Relaxed structures from a DFT study of interstitial Ti in Ta2O5 (C2/c)

They can include metastable forms and reference structures, such as a clean host or a free molecule. Learned potentials proposed many of the starting structures, and made any amorphous part.

A periodic cell (O50Ta20Ti, charge +2), relaxed in HSE06 with forces of up to 0.14 eV/Å left:
71
Lattice="6.4114 -7.3006 0.0282 -7.7548 -2.4335 5.341 -5.068 -7.3006 -5.3974" pbc="T T T"
Ta -0.779 -13.453 -4.094
O -5.382 -6.777 -4.052
Ta -3.596 -10.941 -3.944
Ta -3.576 -6.198 -3.89
O -1.763 -14.948 -3.356
O -1.754 -10.086 -3.354
O 2.112 -11.876 -2.815
O -4.256 -9.458 -2.843
O -0.749 -12.433 -2.568
O -7.173 -10.016 -2.595
O -0.753 -7.551 -2.565
O -3.257 -11.851 -2.035
O 3.14 -9.369 -1.955
O -3.255 -6.97 -1.992
Ta -7.81 -8.553 -1.456
Ta -1.441 -10.959 -1.437
O -6.054 -7.834 -1.363
Ta -1.414 -6.055 -1.432
Ta -4.189 -13.456 -1.326
O -6.092 -12.764 -1.271
O 0.345 -10.272 -1.307
Ta -4.275 -8.516 -1.264
O 0.357 -5.37 -1.299
Ta 2.129 -10.878 -1.181
Ta 2.12 -6.056 -1.177
O -2.422 -14.265 -0.704
O -8.833 -11.85 -0.718
O -2.44 -9.397 -0.685
O 4.009 -6.93 -0.655
O -2.438 -4.522 -0.688
O -4.836 -14.976 -0.184
O -4.945 -10.012 -0.158
O -4.949 -5.147 -0.168
O 1.509 -7.582 -0.11
O 1.483 -2.728 -0.13
O -7.715 -14.263 0.141
O -1.56 -11.914 0.136
O -7.808 -9.503 0.113
O -1.427 -7.025 0.133
O -1.422 -2.161 0.147
O -10.308 -10.153 0.649
Ti -5.992 -13.563 0.683
O -4.142 -12.571 0.721
O -3.944 -7.65 0.668
O 2.535 -5.195 0.688
O -3.938 -2.802 0.663
Ta -8.51 -10.965 1.236
Ta -2.063 -8.513 1.21
Ta -8.512 -6.111 1.243
Ta -2.049 -3.665 1.229
O -0.319 -9.261 1.315
O -6.76 -6.795 1.318
O -6.688 -11.744 1.385
Ta -4.981 -6.112 1.374
O -0.3 -4.368 1.373
Ta -4.902 -10.802 1.483
Ta 1.441 -8.561 1.453
O -3.116 -10.075 2
O -9.538 -7.647 1.984
O -3.097 -5.224 1.978
O -5.669 -9.418 2.548
O 0.742 -7.066 2.494
O -5.588 -4.628 2.529
O -2.102 -7.592 2.802
O -8.544 -5.126 2.781
O -4.6 -2.105 3.345
O -4.605 -6.972 3.355
Ta -2.835 -6.06 3.798
Ta -2.742 -10.93 3.957
O -0.968 -10.273 4.034
Ta -5.601 -3.666 4.091

A periodic cell (O50Ta20Ti, net moment 2 μB), relaxed in HSE06:
71
Lattice="6.4114 -7.3006 0.0282 -7.7548 -2.4335 5.341 -5.068 -7.3006 -5.3974" pbc="T T T"
Ta -0.764 -13.388 -4.138
O -5.401 -6.769 -4.065
Ta -3.656 -10.948 -3.968
Ta -3.624 -6.088 -3.984
O -1.79 -14.927 -3.384
O -1.807 -10.099 -3.389
O -4.299 -9.464 -2.85
O 2.184 -11.878 -2.827
O -0.773 -12.43 -2.577
O -7.216 -9.98 -2.596
O -0.841 -7.623 -2.544
O -3.29 -11.826 -2.045
O 3.099 -9.347 -2.01
O -3.343 -6.951 -2.012
Ta -1.445 -10.923 -1.473
Ta -7.867 -8.462 -1.518
O -6.081 -12.672 -1.399
O 0.332 -10.235 -1.383
O -6.095 -7.807 -1.384
Ta -1.547 -6.076 -1.421
Ta -4.31 -13.363 -1.303
Ta 2.111 -10.908 -1.266
Ta -4.314 -8.51 -1.278
O 0.317 -5.375 -1.323
Ta 2.125 -6.006 -1.183
O -8.864 -11.813 -0.75
O -2.47 -14.231 -0.73
O -2.474 -9.385 -0.708
O 3.962 -6.945 -0.676
O -2.492 -4.477 -0.681
O -4.965 -14.857 -0.174
O -4.986 -9.991 -0.172
O -4.964 -5.111 -0.181
O 1.453 -7.564 -0.145
O 1.461 -2.684 -0.132
O -7.871 -14.317 0.085
O -1.425 -11.854 0.102
O -7.863 -9.402 0.125
O -1.465 -2.126 0.12
O -1.43 -7.061 0.156
O -3.983 -12.483 0.632
O -10.366 -10.071 0.615
O -3.959 -7.633 0.643
O -3.97 -2.755 0.648
O 2.464 -5.194 0.702
Ta -8.564 -11.024 1.155
Ta -2.106 -8.522 1.218
Ta -8.576 -5.999 1.167
Ta -2.125 -3.62 1.217
O -6.767 -11.65 1.284
O -0.335 -9.241 1.334
O -6.696 -6.767 1.297
O -0.358 -4.335 1.318
Ta -4.991 -10.947 1.399
Ta 1.418 -8.519 1.417
Ta -4.912 -6.052 1.383
O -9.503 -7.724 1.918
O -3.156 -10.066 1.98
Ti -7.494 -8.503 2.011
O -3.124 -5.188 1.977
O -5.695 -9.418 2.457
O 0.767 -7.029 2.537
O -5.635 -4.589 2.517
O -2.132 -7.566 2.796
O -8.569 -5.148 2.8
O -4.62 -6.939 3.339
O -4.637 -2.079 3.342
Ta -2.797 -10.921 3.904
Ta -2.78 -6.084 3.905
O -1.017 -10.245 4.002
Ta -5.653 -3.625 4.069

A periodic cell (O50Ta20Ti, charge +1, net moment 3 μB), relaxed in HSE06:
71
Lattice="6.4114 -7.3006 0.0282 -7.7548 -2.4335 5.341 -5.068 -7.3006 -5.3974" pbc="T T T"
Ta -0.768 -13.426 -4.097
Ta -3.595 -10.948 -3.968
O -5.39 -6.807 -4.034
Ta -3.6 -6.196 -3.898
O -1.766 -14.955 -3.366
O -1.769 -10.092 -3.359
O 2.141 -11.891 -2.812
O -4.256 -9.476 -2.841
O -7.167 -10.029 -2.591
O -0.79 -7.557 -2.556
O -0.753 -12.439 -2.546
O -3.248 -11.839 -2.036
O 3.157 -9.384 -1.952
O -3.274 -6.977 -2.005
Ta -7.811 -8.555 -1.475
Ta -1.418 -10.948 -1.423
O -6.049 -7.848 -1.36
Ta -1.41 -6.07 -1.424
Ta -4.149 -13.415 -1.338
O -6.024 -12.739 -1.301
O 0.361 -10.263 -1.321
Ta -4.278 -8.548 -1.253
O 0.354 -5.384 -1.308
Ta 2.142 -10.906 -1.19
Ta 2.138 -6.063 -1.216
O -2.431 -14.283 -0.713
O -8.852 -11.834 -0.729
O -2.428 -9.403 -0.683
O -2.432 -4.529 -0.687
O 3.999 -6.945 -0.645
O -4.927 -10.046 -0.166
O -4.931 -5.154 -0.165
O -4.937 -14.911 -0.14
O 1.498 -7.583 -0.117
O 1.48 -2.722 -0.144
O -1.508 -11.922 0.13
O -7.865 -9.474 0.102
O -1.438 -7.038 0.137
O -1.425 -2.177 0.141
O -7.784 -14.304 0.166
O -10.367 -10.119 0.625
Ti -6.005 -13.373 0.721
O -4.001 -12.614 0.7
O -3.938 -7.665 0.672
O 2.506 -5.205 0.705
O -3.932 -2.804 0.659
Ta -8.575 -10.946 1.225
Ta -2.075 -8.528 1.247
Ta -2.058 -3.688 1.236
O -0.313 -9.247 1.328
O -6.736 -6.796 1.308
Ta -8.514 -6.119 1.251
O -6.791 -11.615 1.35
Ta 1.458 -8.559 1.431
Ta -4.957 -6.124 1.388
O -0.3 -4.375 1.364
Ta -4.906 -10.893 1.47
O -3.094 -10.071 2.019
O -9.533 -7.66 1.982
O -3.103 -5.22 1.988
O 0.776 -7.065 2.514
O -5.609 -4.62 2.507
O -5.638 -9.438 2.561
O -2.087 -7.573 2.816
O -8.521 -5.137 2.791
O -4.604 -2.112 3.336
O -4.598 -6.961 3.356
Ta -2.792 -6.062 3.87
Ta -2.751 -10.934 3.955
O -0.976 -10.264 4.034
Ta -5.614 -3.661 4.058

A periodic cell (O50Ta20Ti, charge +4), relaxed in DD-RSH-CAM:
71
Lattice="6.4114 -7.3006 0.0282 -7.7548 -2.4335 5.341 -5.068 -7.3006 -5.3974" pbc="T T T"
Ta -0.801 -13.446 -4.101
Ta -3.583 -10.898 -3.997
O -5.377 -6.722 -4.046
Ta -3.545 -6.308 -3.884
O -1.774 -14.928 -3.355
O -1.751 -10.061 -3.377
O 2.059 -11.788 -2.947
O -4.227 -9.431 -2.869
O -0.794 -12.405 -2.598
O -7.193 -10.001 -2.627
O -0.803 -7.539 -2.622
O -3.282 -11.834 -2.076
O 3.134 -9.368 -1.985
O -3.299 -6.924 -2.029
Ta -7.825 -8.563 -1.494
Ta -1.393 -6.028 -1.465
Ta -4.147 -13.372 -1.379
Ta -1.419 -10.928 -1.449
O -6.073 -7.863 -1.377
O 0.365 -10.3 -1.327
Ta -4.3 -8.538 -1.272
O 0.365 -5.378 -1.329
O -6.074 -12.848 -1.178
Ta 2.161 -10.878 -1.178
Ta 2.126 -6.066 -1.186
O -8.842 -11.847 -0.753
O -2.532 -14.294 -0.704
O -2.444 -9.387 -0.706
O 4.018 -6.912 -0.66
O -2.438 -4.51 -0.716
O -4.94 -10.001 -0.168
O -4.921 -5.152 -0.211
O 1.497 -2.709 -0.176
O 1.519 -7.547 -0.099
O -5.016 -14.815 -0.003
O -1.623 -11.931 0.077
O -7.85 -9.507 0.076
O -1.44 -7.009 0.087
O -1.432 -2.148 0.116
O -7.72 -14.196 0.172
O -10.336 -10.123 0.589
O -3.945 -7.638 0.633
O -3.947 -2.778 0.609
O -4.206 -12.551 0.688
O 2.545 -5.167 0.658
Ti -6.124 -13.478 0.753
Ta -8.513 -10.954 1.195
Ta -2.061 -8.47 1.167
Ta -8.548 -6.103 1.22
Ta -2.029 -3.641 1.2
O -6.683 -11.736 1.311
O -0.319 -9.212 1.283
O -6.786 -6.76 1.264
Ta -5.006 -6.12 1.321
Ta 1.436 -8.56 1.434
O -0.288 -4.319 1.356
Ta -4.848 -10.764 1.481
O -3.112 -10.048 1.984
O -9.58 -7.646 1.978
O -3.072 -5.201 1.977
O -5.677 -9.428 2.545
O 0.758 -7.061 2.53
O -5.583 -4.635 2.46
O -8.578 -5.107 2.735
O -2.104 -7.575 2.771
O -4.591 -6.967 3.327
O -4.611 -2.11 3.299
Ta -2.866 -6.068 3.723
Ta -2.73 -10.914 3.937
O -0.959 -10.295 4.005
Ta -5.597 -3.687 4.005

A periodic cell (O50Ta20Ti, charge +3, net moment 1 μB), relaxed in DD-RSH-CAM:
71
Lattice="6.4114 -7.3006 0.0282 -7.7548 -2.4335 5.341 -5.068 -7.3006 -5.3974" pbc="T T T"
Ta -0.798 -13.434 -4.122
O -5.385 -6.718 -4.058
Ta -3.589 -10.903 -3.987
Ta -3.561 -6.252 -3.902
O -1.773 -14.924 -3.369
O -1.759 -10.059 -3.373
O 2.145 -11.855 -2.859
O -4.241 -9.445 -2.857
O -0.781 -12.398 -2.612
O -7.194 -9.996 -2.63
O -0.791 -7.532 -2.607
O -3.277 -11.844 -2.072
O 3.132 -9.365 -1.983
O -3.275 -6.952 -2.033
Ta -1.422 -10.933 -1.456
Ta -7.824 -8.553 -1.497
Ta -1.404 -6.041 -1.461
Ta -4.156 -13.395 -1.379
O -6.068 -7.855 -1.383
O 0.361 -10.303 -1.327
Ta -4.291 -8.521 -1.276
O 0.358 -5.38 -1.323
O -6.075 -12.847 -1.229
Ta 2.159 -10.891 -1.201
Ta 2.118 -6.055 -1.192
O -2.498 -14.277 -0.721
O -8.839 -11.836 -0.747
O -2.447 -9.392 -0.707
O 4.005 -6.921 -0.666
O -2.435 -4.516 -0.702
O -4.941 -9.992 -0.165
O -4.927 -5.141 -0.189
O 1.493 -2.704 -0.162
O -4.932 -14.873 -0.063
O 1.516 -7.555 -0.11
O -7.772 -14.229 0.115
O -1.607 -11.924 0.078
O -7.855 -9.491 0.071
O -1.445 -7.019 0.091
O -1.436 -2.153 0.109
O -10.34 -10.119 0.607
O -3.949 -7.634 0.634
O -3.94 -2.781 0.62
Ti -6.123 -13.494 0.748
O -4.189 -12.556 0.686
O 2.523 -5.175 0.662
Ta -8.514 -10.943 1.203
Ta -2.071 -8.487 1.173
Ta -8.552 -6.098 1.216
Ta -2.043 -3.645 1.199
O -0.319 -9.211 1.287
O -6.783 -6.747 1.273
Ta -5 -6.11 1.339
O -6.71 -11.666 1.374
Ta 1.445 -8.566 1.421
O -0.295 -4.319 1.355
Ta -4.886 -10.776 1.473
O -3.121 -10.052 1.984
O -9.548 -7.647 1.974
O -3.086 -5.199 1.972
O -5.662 -9.408 2.54
O 0.765 -7.06 2.513
O -5.583 -4.628 2.49
O -8.576 -5.104 2.733
O -2.117 -7.575 2.761
O -4.602 -6.964 3.326
O -4.614 -2.101 3.302
Ta -2.859 -6.069 3.745
Ta -2.744 -10.916 3.931
O -0.968 -10.294 4.007
Ta -5.598 -3.669 4.033

A periodic cell (O50Ta20Ti, charge +2, net moment 2 μB), relaxed in DD-RSH-CAM:
71
Lattice="6.4114 -7.3006 0.0282 -7.7548 -2.4335 5.341 -5.068 -7.3006 -5.3974" pbc="T T T"
Ta -0.796 -13.427 -4.104
Ta -3.613 -10.927 -3.966
O -5.399 -6.756 -4.041
Ta -3.597 -6.217 -3.892
O -1.789 -14.942 -3.361
O -1.769 -10.065 -3.365
O 2.11 -11.858 -2.851
O -4.255 -9.462 -2.833
O -0.798 -12.415 -2.581
O -7.212 -10.01 -2.613
O -0.803 -7.537 -2.59
O -3.279 -11.836 -2.053
O 3.122 -9.379 -1.976
O -3.29 -6.957 -2.023
Ta -7.843 -8.55 -1.484
Ta -1.442 -10.937 -1.441
O -6.079 -7.867 -1.374
Ta -1.422 -6.047 -1.448
Ta -4.178 -13.397 -1.346
O -6.07 -12.8 -1.319
O 0.341 -10.297 -1.318
Ta -4.297 -8.521 -1.264
O 0.343 -5.393 -1.315
Ta 2.13 -10.914 -1.206
Ta 2.116 -6.051 -1.19
O -2.474 -14.277 -0.707
O -8.859 -11.837 -0.722
O -2.46 -9.395 -0.693
O 3.969 -6.952 -0.652
O -2.456 -4.527 -0.695
O -4.951 -10 -0.15
O -4.946 -5.145 -0.171
O -4.923 -14.886 -0.088
O 1.486 -7.561 -0.102
O 1.48 -2.705 -0.131
O -7.847 -14.327 0.107
O -1.587 -11.916 0.099
O -7.866 -9.494 0.083
O -1.465 -7.025 0.102
O -1.461 -2.175 0.126
O -10.354 -10.112 0.632
O -3.965 -7.64 0.647
O -3.958 -2.787 0.636
Ti -6.128 -13.459 0.66
O -4.125 -12.547 0.708
O 2.482 -5.193 0.687
Ta -8.54 -10.942 1.217
Ta -2.087 -8.492 1.204
Ta -8.555 -6.095 1.232
Ta -2.087 -3.671 1.228
O -0.336 -9.207 1.315
O -6.785 -6.744 1.298
O -6.725 -11.667 1.372
Ta 1.44 -8.556 1.43
Ta -4.996 -6.107 1.372
O -0.322 -4.324 1.356
Ta -4.894 -10.799 1.481
O -3.133 -10.056 2
O -9.559 -7.641 1.987
O -3.136 -5.208 1.972
O 0.768 -7.071 2.537
O -5.612 -4.625 2.52
O -5.666 -9.429 2.557
O -2.136 -7.567 2.775
O -8.577 -5.111 2.758
O -4.634 -6.972 3.332
O -4.627 -2.112 3.329
Ta -2.85 -6.061 3.819
Ta -2.775 -10.938 3.956
O -0.996 -10.295 4.031
Ta -5.628 -3.662 4.06

A periodic cell (O50Ta20Ti, charge +1, net moment 1 μB), relaxed in DD-RSH-CAM:
71
Lattice="6.4114 -7.3006 0.0282 -7.7548 -2.4335 5.341 -5.068 -7.3006 -5.3974" pbc="T T T"
Ta -0.762 -13.426 -4.095
O -5.369 -6.77 -4.034
Ta -3.597 -10.948 -3.937
Ta -3.577 -6.2 -3.881
O -1.754 -14.95 -3.352
O -1.744 -10.072 -3.354
O 2.129 -11.865 -2.839
O -4.239 -9.466 -2.821
O -0.764 -12.433 -2.56
O -7.186 -10.013 -2.607
O -0.771 -7.547 -2.58
O -3.239 -11.816 -2.04
O 3.146 -9.391 -1.969
O -3.261 -6.969 -2.007
Ta -7.82 -8.545 -1.466
O -6.059 -12.778 -1.389
Ta -1.434 -10.955 -1.439
O -6.048 -7.878 -1.358
Ta -1.403 -6.059 -1.436
Ta -4.182 -13.404 -1.295
O 0.358 -10.3 -1.319
Ta -4.268 -8.526 -1.252
O 0.365 -5.408 -1.305
Ta 2.138 -10.92 -1.193
Ta 2.144 -6.058 -1.18
O -2.397 -14.282 -0.698
O -8.838 -11.842 -0.708
O -2.439 -9.398 -0.681
O -2.435 -4.54 -0.692
O 3.994 -6.965 -0.644
O -4.933 -5.152 -0.158
O -4.856 -14.921 -0.105
O -4.921 -10.012 -0.136
O 1.507 -7.569 -0.091
O 1.506 -2.712 -0.104
O -7.827 -14.339 0.128
O -1.552 -11.912 0.12
O -7.828 -9.508 0.096
O -1.443 -7.036 0.113
O -1.442 -2.19 0.13
Ti -6.072 -13.471 0.598
O -3.934 -2.798 0.646
O -4.076 -12.552 0.726
O -10.321 -10.128 0.653
O -3.946 -7.648 0.658
O 2.5 -5.206 0.702
Ta -8.519 -10.951 1.222
Ta -2.063 -8.513 1.217
Ta -8.524 -6.101 1.234
Ta -2.079 -3.682 1.244
O -0.319 -9.226 1.326
O -6.757 -6.753 1.316
O -6.694 -11.696 1.364
Ta -4.964 -6.113 1.393
O -0.304 -4.332 1.355
Ta -4.878 -10.82 1.492
Ta 1.453 -8.538 1.46
O -3.109 -10.068 2.012
O -9.531 -7.644 1.997
O -3.133 -5.214 1.958
O -5.594 -4.634 2.545
O -5.642 -9.449 2.571
O 0.789 -7.102 2.554
O -2.127 -7.583 2.782
O -8.544 -5.123 2.772
O -4.63 -6.988 3.34
O -4.597 -2.128 3.352
Ta -2.808 -6.06 3.835
Ta -2.753 -10.953 3.964
O -7.386 -3.003 4.019
Ta -5.604 -3.672 4.089

A periodic cell (O50Ta20Ti, charge -1, net moment 1 μB), relaxed in DD-RSH-CAM:
71
Lattice="6.4114 -7.3006 0.0282 -7.7548 -2.4335 5.341 -5.068 -7.3006 -5.3974" pbc="T T T"
Ta -0.748 -13.413 -4.108
O -5.378 -6.774 -4.009
Ta -3.6 -10.963 -3.941
Ta -3.576 -6.196 -3.877
O -1.746 -14.956 -3.351
O -1.766 -10.09 -3.368
O 2.119 -11.832 -2.882
O -4.242 -9.477 -2.824
O -0.771 -12.436 -2.555
O -7.181 -10.027 -2.617
O -0.818 -7.552 -2.591
O -3.245 -11.825 -2.031
O 3.163 -9.402 -1.978
O -3.299 -6.965 -1.995
Ta -7.814 -8.56 -1.482
Ta -1.394 -6.085 -1.453
O -6.022 -12.755 -1.391
Ta -1.428 -10.954 -1.437
O -6.05 -7.885 -1.365
Ta -4.164 -13.396 -1.257
O 0.36 -10.314 -1.306
O 0.359 -5.409 -1.311
Ta 2.145 -10.942 -1.183
Ta -4.273 -8.55 -1.241
Ta 2.15 -6.063 -1.209
O -2.396 -14.32 -0.696
O -8.873 -11.833 -0.721
O -2.434 -9.394 -0.683
O -2.436 -4.545 -0.707
O 3.989 -6.96 -0.635
O -4.929 -10.021 -0.158
O -4.914 -5.161 -0.157
O -4.919 -14.92 -0.094
O 1.499 -7.558 -0.084
O 1.49 -2.707 -0.102
O -7.796 -14.344 0.142
O -1.516 -11.923 0.115
O -7.841 -9.53 0.073
O -1.45 -7.055 0.109
O -1.445 -2.188 0.112
Ti -6.029 -13.325 0.604
O -10.348 -10.111 0.642
O -3.933 -2.784 0.648
O -3.991 -12.609 0.702
O -3.941 -7.663 0.669
O 2.504 -5.196 0.72
Ta -8.541 -10.984 1.201
Ta -2.075 -8.521 1.239
Ta -8.523 -6.106 1.232
Ta -2.086 -3.68 1.214
O -0.314 -9.22 1.338
O -6.73 -6.754 1.294
O -0.31 -4.336 1.346
O -6.769 -11.636 1.442
Ta -4.952 -6.123 1.415
Ta -4.894 -10.881 1.472
Ta 1.45 -8.519 1.465
O -3.073 -10.053 2.029
O -9.549 -7.649 1.995
O -3.126 -5.197 1.958
O -5.605 -4.626 2.543
O -5.618 -9.437 2.585
O 0.804 -7.105 2.572
O -2.113 -7.559 2.793
O -8.519 -5.127 2.78
O -4.598 -2.136 3.348
O -4.627 -6.958 3.362
Ta -2.764 -10.949 3.931
Ta -2.791 -6.047 3.861
O -0.985 -10.291 4.045
Ta -5.621 -3.664 4.087

A periodic cell (O50Ta20Ti, charge -2), relaxed in DD-RSH-CAM:
71
Lattice="6.4114 -7.3006 0.0282 -7.7548 -2.4335 5.341 -5.068 -7.3006 -5.3974" pbc="T T T"
Ta -0.808 -13.385 -4.134
O -5.437 -6.78 -4.071
Ta -3.656 -10.952 -3.952
Ta -3.653 -6.179 -3.896
O -1.761 -14.925 -3.369
O -1.827 -10.077 -3.369
O 2.106 -11.95 -2.836
O -4.289 -9.477 -2.839
O -0.788 -12.428 -2.575
O -7.21 -9.996 -2.648
O -0.814 -7.544 -2.586
O -3.277 -11.789 -2.027
O -3.285 -7.013 -2.026
O 3.21 -9.313 -1.904
Ta -7.851 -8.527 -1.482
O -6.111 -12.772 -1.374
Ta -1.465 -10.955 -1.443
O 0.313 -10.264 -1.358
O -6.071 -7.883 -1.352
Ta -1.473 -6.091 -1.443
Ta 2.115 -10.833 -1.277
Ta 2.094 -6.071 -1.266
O 0.303 -5.412 -1.344
Ta -4.211 -13.352 -1.179
Ta -4.321 -8.611 -1.209
O -2.399 -14.297 -0.695
O -8.911 -11.836 -0.75
O -2.431 -9.402 -0.685
O 3.988 -6.92 -0.666
O -2.462 -4.515 -0.735
O -4.896 -10.062 -0.151
O -4.943 -5.108 -0.182
O -4.954 -14.914 -0.143
O 1.483 -7.532 -0.092
O 1.454 -2.71 -0.122
O -1.496 -11.941 0.1
O -7.916 -9.479 0.058
O -1.477 -7.04 0.112
O -1.431 -2.149 0.094
O -7.797 -14.275 0.17
O -10.411 -10.117 0.587
O -3.953 -7.638 0.647
O -3.95 -2.751 0.614
Ti -5.922 -13.29 0.733
O 2.472 -5.181 0.698
O -3.881 -12.66 0.785
O -6.909 -11.619 1.248
Ta -8.64 -10.943 1.201
Ta -2.12 -8.541 1.25
Ta -2.146 -3.624 1.178
O -0.349 -9.198 1.329
O -6.698 -6.781 1.303
Ta -8.489 -6.137 1.259
O -0.366 -4.314 1.317
Ta -4.936 -6.064 1.352
Ta -4.98 -11.037 1.497
Ta 1.402 -8.452 1.491
O -3.075 -10.064 2.007
O -9.54 -7.661 1.966
O -3.134 -5.19 1.969
O -5.625 -4.616 2.509
O -5.7 -9.512 2.589
O 0.791 -7.067 2.573
O -2.151 -7.564 2.794
O -8.496 -5.124 2.779
O -4.646 -6.98 3.332
O -4.618 -2.128 3.322
Ta -2.762 -10.896 3.912
Ta -2.822 -6.058 3.879
O -0.975 -10.249 4.019
Ta -5.634 -3.664 4.067

A periodic cell (O50Ta20Ti, charge +2), relaxed in DD-RSH-CAM:
71
Lattice="6.4114 -7.3006 0.0282 -7.7548 -2.4335 5.341 -5.068 -7.3006 -5.3974" pbc="T T T"
Ta -0.779 -13.445 -4.099
O -5.38 -6.743 -4.05
Ta -3.593 -10.936 -3.938
Ta -3.572 -6.188 -3.888
O -1.761 -14.938 -3.35
O -1.755 -10.078 -3.345
O 2.125 -11.876 -2.807
O -4.24 -9.469 -2.824
O -0.763 -12.423 -2.584
O -7.188 -10.007 -2.615
O -0.767 -7.543 -2.586
O -3.257 -11.861 -2.042
O 3.137 -9.376 -1.961
O -3.257 -6.976 -2.003
Ta -7.814 -8.559 -1.465
Ta -1.444 -10.963 -1.442
O -6.054 -7.867 -1.363
Ta -1.417 -6.062 -1.439
Ta -4.185 -13.458 -1.321
O -6.092 -12.794 -1.265
O 0.344 -10.306 -1.306
Ta -4.271 -8.519 -1.258
O 0.357 -5.404 -1.299
Ta 2.132 -10.886 -1.18
Ta 2.124 -6.061 -1.171
O -2.426 -14.273 -0.699
O -8.834 -11.858 -0.713
O -2.442 -9.405 -0.677
O -2.438 -4.532 -0.683
O 4.01 -6.936 -0.647
O -4.827 -14.963 -0.17
O -4.932 -10 -0.137
O 1.524 -7.571 -0.091
O -4.932 -5.138 -0.147
O 1.498 -2.719 -0.112
O -7.714 -14.265 0.136
O -1.579 -11.923 0.118
O -7.822 -9.514 0.092
O -1.443 -7.036 0.114
O -1.438 -2.171 0.127
O -10.307 -10.142 0.641
Ti -5.99 -13.564 0.689
O -4.152 -12.569 0.718
O -3.945 -7.641 0.66
O 2.539 -5.187 0.68
O -3.939 -2.794 0.651
Ta -8.513 -10.963 1.228
Ta -2.068 -8.509 1.205
Ta -8.512 -6.108 1.237
Ta -2.055 -3.662 1.221
O -0.317 -9.225 1.315
O -6.757 -6.762 1.318
O -6.689 -11.73 1.374
Ta -4.973 -6.105 1.383
O -0.301 -4.334 1.369
Ta -4.904 -10.801 1.489
Ta 1.448 -8.557 1.458
O -3.122 -10.067 2.007
O -9.537 -7.639 1.99
O -3.093 -5.217 1.993
O 0.76 -7.074 2.513
O -5.572 -4.638 2.55
O -5.656 -9.428 2.566
O -2.116 -7.581 2.784
O -8.561 -5.117 2.76
O -4.601 -2.113 3.336
O -4.6 -6.979 3.354
Ta -2.838 -6.069 3.802
Ta -2.748 -10.935 3.95
O -0.97 -10.307 4.033
Ta -5.598 -3.67 4.099

A periodic cell (O50Ta20Ti, net moment 2 μB), relaxed in DD-RSH-CAM:
71
Lattice="6.4114 -7.3006 0.0282 -7.7548 -2.4335 5.341 -5.068 -7.3006 -5.3974" pbc="T T T"
Ta -0.76 -13.384 -4.141
O -5.391 -6.733 -4.061
Ta -3.658 -10.948 -3.964
Ta -3.609 -6.079 -3.974
O -1.787 -14.919 -3.376
O -1.81 -10.087 -3.39
O 2.204 -11.887 -2.805
O -4.284 -9.474 -2.834
O -0.783 -12.419 -2.596
O -7.234 -9.972 -2.614
O -0.844 -7.593 -2.59
O -3.29 -11.832 -2.055
O 3.094 -9.354 -2.015
O -3.333 -6.96 -2.013
Ta -1.446 -10.924 -1.483
Ta -7.872 -8.467 -1.525
O -6.082 -12.706 -1.402
O 0.335 -10.26 -1.387
O -6.098 -7.842 -1.384
Ta -1.546 -6.077 -1.417
Ta -4.304 -13.364 -1.295
Ta 2.11 -10.912 -1.256
Ta -4.31 -8.516 -1.275
O 0.317 -5.424 -1.339
Ta 2.134 -6.008 -1.164
O -2.467 -14.237 -0.726
O -8.867 -11.822 -0.744
O -2.474 -9.387 -0.703
O 3.965 -6.953 -0.666
O -2.496 -4.49 -0.67
O -4.943 -14.846 -0.152
O -4.974 -9.973 -0.151
O -4.952 -5.105 -0.16
O 1.468 -7.553 -0.119
O 1.473 -2.678 -0.116
O -7.882 -14.326 0.066
O -1.439 -11.851 0.076
O -7.878 -9.415 0.106
O -1.445 -7.073 0.137
O -1.485 -2.138 0.106
O -3.995 -12.462 0.616
O -10.366 -10.065 0.605
O -3.959 -7.625 0.635
O -3.973 -2.749 0.643
O 2.474 -5.183 0.707
Ta -8.576 -11.03 1.142
Ta -2.113 -8.525 1.214
Ta -8.587 -5.974 1.159
Ta -2.133 -3.619 1.214
O -6.776 -11.608 1.285
O -0.337 -9.207 1.335
O -6.698 -6.759 1.3
O -0.362 -4.306 1.317
Ta -4.993 -10.937 1.408
Ta 1.421 -8.516 1.429
Ta -4.918 -6.054 1.39
O -9.488 -7.725 1.938
O -3.159 -10.059 1.991
Ti -7.464 -8.51 1.976
O -3.132 -5.183 1.984
O -5.686 -9.417 2.473
O -5.626 -4.602 2.535
O 0.781 -7.039 2.558
O -2.148 -7.559 2.776
O -8.584 -5.139 2.795
O -4.62 -6.947 3.335
O -4.638 -2.09 3.337
Ta -2.802 -10.931 3.903
Ta -2.783 -6.09 3.895
O -1.02 -10.275 4.004
Ta -5.657 -3.632 4.073
